Relaxed surfaces of Ta2S (P2/c)

Miller indices refer to the conventional cell with roughly a = 7.7 Å, b = 7.4 Å, c = 5.6 Å, beta = 100.3°. A slab's termination, or an adsorbate's site, needn't be the most stable one. Unless it was free, the lattice is the bulk crystal's, which may come from another functional.

A (100) slab (12 S and 24 Ta atoms), relaxed in r2SCAN:
36
Lattice="5.6028 0 0 0 7.4128 0 0 0 30.1172" pbc="T T F"
S 4.934 1.104 7.549
S 2.102 3.082 8.833
S 4.874 4.343 8.849
Ta 1.344 0.711 8.924
Ta 4.248 6.652 8.919
Ta 4.192 2.07 9.794
Ta 1.368 5.353 9.799
Ta 1.389 2.576 11.192
Ta 4.212 4.814 11.224
Ta 2.781 0.005 11.27
Ta 5.585 7.377 11.304
Ta 4.245 2.079 12.69
Ta 1.464 5.328 12.715
S 0.753 3.054 13.506
S 3.559 4.346 13.541
Ta 1.465 0.72 13.694
Ta 4.26 6.685 13.702
S 3.472 1.33 15.051
S 0.656 6.083 15.066
Ta 5.471 0.728 16.415
Ta 2.663 6.693 16.424
S 0.569 3.067 16.576
S 3.375 4.358 16.611
Ta 2.665 2.084 17.402
Ta 5.486 5.334 17.427
Ta 4.146 0.036 18.813
Ta 1.347 7.408 18.847
Ta 5.519 2.598 18.893
Ta 2.739 4.837 18.925
Ta 2.76 2.059 20.318
Ta 5.538 5.342 20.323
Ta 5.483 0.761 21.198
Ta 2.784 6.701 21.193
S 4.856 3.07 21.269
S 2.026 4.331 21.284
S 4.797 6.309 22.568

A (100) slab (12 S and 24 Ta atoms), relaxed in r2SCAN with the first 12 atoms held:
36
Lattice="5.6028 0 0 0 7.4128 0 0 0 28.7498" pbc="T T F"
Ta 4.257 2.081 12.706
Ta 1.455 5.332 12.706
S 0.746 3.064 13.554
S 3.547 4.348 13.554
Ta 1.47 0.717 13.691
Ta 4.271 6.696 13.691
S 3.465 1.318 15.059
S 0.663 6.095 15.059
Ta 5.46 0.717 16.426
Ta 2.658 6.696 16.426
S 0.581 3.064 16.563
S 3.382 4.348 16.563
S 4.952 1.155 7.552
S 2.151 6.258 7.552
Ta 1.385 0.744 8.869
S 2.097 3.065 8.884
S 4.899 4.348 8.884
Ta 4.186 6.669 8.869
Ta 4.189 2.065 9.799
Ta 1.388 5.348 9.799
Ta 1.382 2.585 11.226
Ta 4.184 4.828 11.226
Ta 2.781 0.022 11.286
Ta 5.583 7.39 11.286
Ta 2.671 2.088 17.41
Ta 5.472 5.325 17.41
Ta 4.142 0.011 18.824
Ta 1.34 7.402 18.824
Ta 5.52 2.581 18.894
Ta 2.719 4.832 18.894
Ta 2.802 2.047 20.329
Ta 0.001 5.366 20.329
Ta 5.539 0.685 21.167
Ta 2.738 6.728 21.167
S 4.928 3.058 21.287
S 2.126 4.355 21.287
